Relaxed crystal structures

Ca15BeZrO3(SeO3)15 (P1), relaxed in r2SCANh:
{"group": "P1", "cell": {"a": 12.703, "b": 13.489, "c": 8.143, "alpha": 90.32, "beta": 127.26, "gamma": 89.71}, "sites": [["Zr", "1a", 0.0555, 0.0609, 0.3399], ["Ca", "1a", 0.5992, 0.0632, 0.4224], ["Ca", "1a", 0.0735, 0.562, 0.373], ["Ca", "1a", 0.5771, 0.5646, 0.3775], ["Ca", "1a", 0.4219, 0.3149, 0.1167], ["Ca", "1a", 0.9245, 0.3048, 0.1199], ["Ca", "1a", 0.4278, 0.8192, 0.1265], ["Ca", "1a", 0.9233, 0.8147, 0.1303], ["Ca", "1a", 0.4252, 0.4377, 0.6243], ["Ca", "1a", 0.9257, 0.4319, 0.6234], ["Ca", "1a", 0.4221, 0.9387, 0.6282], ["Ca", "1a", 0.9157, 0.9384, 0.6216], ["Ca", "1a", 0.0703, 0.1827, 0.8897], ["Ca", "1a", 0.5737, 0.1875, 0.8681], ["Ca", "1a", 0.0753, 0.6844, 0.8761], ["Ca", "1a", 0.574, 0.6871, 0.8725], ["Se", "1a", 0.1724, 0.3238, 0.5994], ["Se", "1a", 0.6803, 0.3286, 0.5931], ["Se", "1a", 0.1805, 0.8325, 0.6043], ["Se", "1a", 0.6782, 0.8321, 0.6007], ["Se", "1a", 0.311, 0.0849, 0.8907], ["Be", "1a", 0.8888, 0.0582, 0.9337], ["Se", "1a", 0.3206, 0.5827, 0.9016], ["Se", "1a", 0.8235, 0.5795, 0.9021], ["Se", "1a", 0.3214, 0.1709, 0.4004], ["Se", "1a", 0.8208, 0.1646, 0.3939], ["Se", "1a", 0.321, 0.6702, 0.3982], ["Se", "1a", 0.8221, 0.6675, 0.4039], ["Se", "1a", 0.1774, 0.417, 0.0979], ["Se", "1a", 0.6777, 0.4192, 0.0944], ["Se", "1a", 0.1764, 0.9195, 0.1025], ["Se", "1a", 0.6759, 0.921, 0.0927], ["O", "1a", 0.0415, 0.3419, 0.9825], ["O", "1a", 0.5411, 0.3454, 0.9731], ["O", "1a", 0.0469, 0.841, 0.994], ["O", "1a", 0.5402, 0.8454, 0.9716], ["O", "1a", 0.4559, 0.094, 0.5236], ["O", "1a", 0.9524, 0.0845, 0.4799], ["O", "1a", 0.4568, 0.5947, 0.5195], ["O", "1a", 0.9562, 0.5905, 0.5174], ["O", "1a", 0.4336, 0.1666, 0.9681], ["O", "1a", 0.9915, 0.1432, 0.082], ["O", "1a", 0.4535, 0.6598, 0.0119], ["O", "1a", 0.9591, 0.655, 0.0244], ["O", "1a", 0.038, 0.4, 0.4675], ["O", "1a", 0.549, 0.4074, 0.4885], ["O", "1a", 0.0473, 0.9116, 0.481], ["O", "1a", 0.5421, 0.9071, 0.4848], ["O", "1a", 0.1056, 0.0104, 0.9282], ["O", "1a", 0.6039, 0.0177, 0.9308], ["O", "1a", 0.106, 0.5116, 0.9296], ["O", "1a", 0.6068, 0.5165, 0.9334], ["O", "1a", 0.3931, 0.2685, 0.5601], ["O", "1a", 0.8999, 0.2549, 0.5709], ["O", "1a", 0.3903, 0.7668, 0.5623], ["O", "1a", 0.8955, 0.763, 0.5714], ["O", "1a", 0.394, 0.4888, 0.0718], ["O", "1a", 0.8928, 0.4826, 0.0642], ["O", "1a", 0.3968, 0.9932, 0.0614], ["O", "1a", 0.9087, 0.9853, 0.1008], ["O", "1a", 0.1011, 0.2225, 0.4445], ["O", "1a", 0.6042, 0.2374, 0.415], ["O", "1a", 0.1063, 0.7358, 0.4418], ["O", "1a", 0.6068, 0.7372, 0.4313], ["O", "1a", 0.1882, 0.297, 0.8144], ["O", "1a", 0.7028, 0.2826, 0.8045], ["O", "1a", 0.1972, 0.7992, 0.8184], ["O", "1a", 0.6996, 0.7911, 0.8142], ["O", "1a", 0.2724, 0.0412, 0.6605], ["O", "1a", 0.8154, 0.0479, 0.7051], ["O", "1a", 0.2981, 0.539, 0.6875], ["O", "1a", 0.8048, 0.5422, 0.6872], ["O", "1a", 0.3011, 0.2057, 0.1844], ["O", "1a", 0.7932, 0.2119, 0.1806], ["O", "1a", 0.3026, 0.7084, 0.1852], ["O", "1a", 0.7999, 0.7077, 0.189], ["O", "1a", 0.199, 0.4584, 0.3121], ["O", "1a", 0.6995, 0.4556, 0.312], ["O", "1a", 0.1893, 0.9675, 0.3106], ["O", "1a", 0.6945, 0.9553, 0.3085]]}

Ca15Sc(BO3)(SeO3)15 (P1), relaxed in r2SCANh:
{"group": "P1", "cell": {"a": 9.458, "b": 9.284, "c": 14.6, "alpha": 101.34, "beta": 98.2, "gamma": 114.56}, "sites": [["Sc", "1a", 0.1718, 0.1202, 0.1744], ["Ca", "1a", 0.4739, 0.6596, 0.9438], ["Ca", "1a", 0.6973, 0.1403, 0.6837], ["Ca", "1a", 0.9388, 0.6315, 0.4285], ["Ca", "1a", 0.1133, 0.7396, 0.0077], ["Ca", "1a", 0.3703, 0.243, 0.7602], ["Ca", "1a", 0.617, 0.7381, 0.5068], ["Ca", "1a", 0.8654, 0.2272, 0.2474], ["Ca", "1a", 0.8083, 0.8604, 0.823], ["Ca", "1a", 0.0601, 0.3584, 0.5669], ["Ca", "1a", 0.3041, 0.8601, 0.3156], ["Ca", "1a", 0.5544, 0.3596, 0.0707], ["Ca", "1a", 0.8826, 0.256, 0.9946], ["Ca", "1a", 0.1349, 0.7621, 0.7428], ["Ca", "1a", 0.388, 0.2632, 0.4966], ["Ca", "1a", 0.6278, 0.7592, 0.241], ["Se", "1a", 0.2194, 0.4962, 0.3715], ["Se", "1a", 0.4706, 0.0137, 0.1249], ["Se", "1a", 0.726, 0.5102, 0.8784], ["Se", "1a", 0.9725, 0.0074, 0.6248], ["Se", "1a", 0.7812, 0.4909, 0.6244], ["Se", "1a", 0.0242, 0.9874, 0.3679], ["Se", "1a", 0.2739, 0.4898, 0.1245], ["Se", "1a", 0.529, 0.9905, 0.8753], ["B", "1a", 0.8892, 0.9525, 0.0553], ["Se", "1a", 0.0788, 0.4096, 0.8328], ["Se", "1a", 0.3206, 0.9025, 0.5799], ["Se", "1a", 0.5602, 0.394, 0.3298], ["Se", "1a", 0.1813, 0.0994, 0.9233], ["Se", "1a", 0.4333, 0.5987, 0.6719], ["Se", "1a", 0.6766, 0.095, 0.4181], ["Se", "1a", 0.9249, 0.5966, 0.1676], ["O", "1a", 0.1755, 0.0404, 0.3085], ["O", "1a", 0.4409, 0.5488, 0.08], ["O", "1a", 0.6937, 0.0508, 0.8293], ["O", "1a", 0.9444, 0.5479, 0.5765], ["O", "1a", 0.3056, 0.9619, 0.1723], ["O", "1a", 0.5625, 0.4513, 0.9255], ["O", "1a", 0.8084, 0.9479, 0.6712], ["O", "1a", 0.0516, 0.4374, 0.4145], ["O", "1a", 0.9449, 0.1172, 0.1101], ["O", "1a", 0.1535, 0.6179, 0.858], ["O", "1a", 0.4075, 0.1129, 0.6099], ["O", "1a", 0.6445, 0.6041, 0.3556], ["O", "1a", 0.093, 0.89, 0.8917], ["O", "1a", 0.3457, 0.3879, 0.6428], ["O", "1a", 0.5888, 0.8847, 0.3898], ["O", "1a", 0.839, 0.3856, 0.1388], ["O", "1a", 0.9992, 0.8961, 0.083], ["O", "1a", 0.2512, 0.3954, 0.8366], ["O", "1a", 0.4884, 0.8803, 0.5807], ["O", "1a", 0.7266, 0.3722, 0.3224], ["O", "1a", 0.0154, 0.1247, 0.9162], ["O", "1a", 0.2655, 0.6207, 0.6701], ["O", "1a", 0.5087, 0.1175, 0.42], ["O", "1a", 0.7577, 0.6181, 0.1706], ["O", "1a", 0.1539, 0.3239, 0.278], ["O", "1a", 0.3949, 0.845, 0.0302], ["O", "1a", 0.6529, 0.3443, 0.7812], ["O", "1a", 0.9023, 0.8391, 0.529], ["O", "1a", 0.8517, 0.6591, 0.7193], ["O", "1a", 0.1064, 0.1555, 0.4639], ["O", "1a", 0.3447, 0.6589, 0.2192], ["O", "1a", 0.5969, 0.1576, 0.9708], ["O", "1a", 0.4479, 0.3251, 0.214], ["O", "1a", 0.7539, 0.8673, 0.9824], ["O", "1a", 0.9806, 0.3403, 0.714], ["O", "1a", 0.2227, 0.8406, 0.462], ["O", "1a", 0.2661, 0.1562, 0.0442], ["O", "1a", 0.5319, 0.6604, 0.7895], ["O", "1a", 0.7778, 0.1562, 0.535], ["O", "1a", 0.0256, 0.6551, 0.2843], ["O", "1a", 0.3552, 0.4873, 0.4556], ["O", "1a", 0.6038, 0.9883, 0.2013], ["O", "1a", 0.8613, 0.4879, 0.9547], ["O", "1a", 0.1109, 0.9936, 0.7046], ["O", "1a", 0.6439, 0.5087, 0.5458], ["O", "1a", 0.8793, 0.0057, 0.298], ["O", "1a", 0.1386, 0.5094, 0.0465], ["O", "1a", 0.392, 0.0086, 0.797]]}
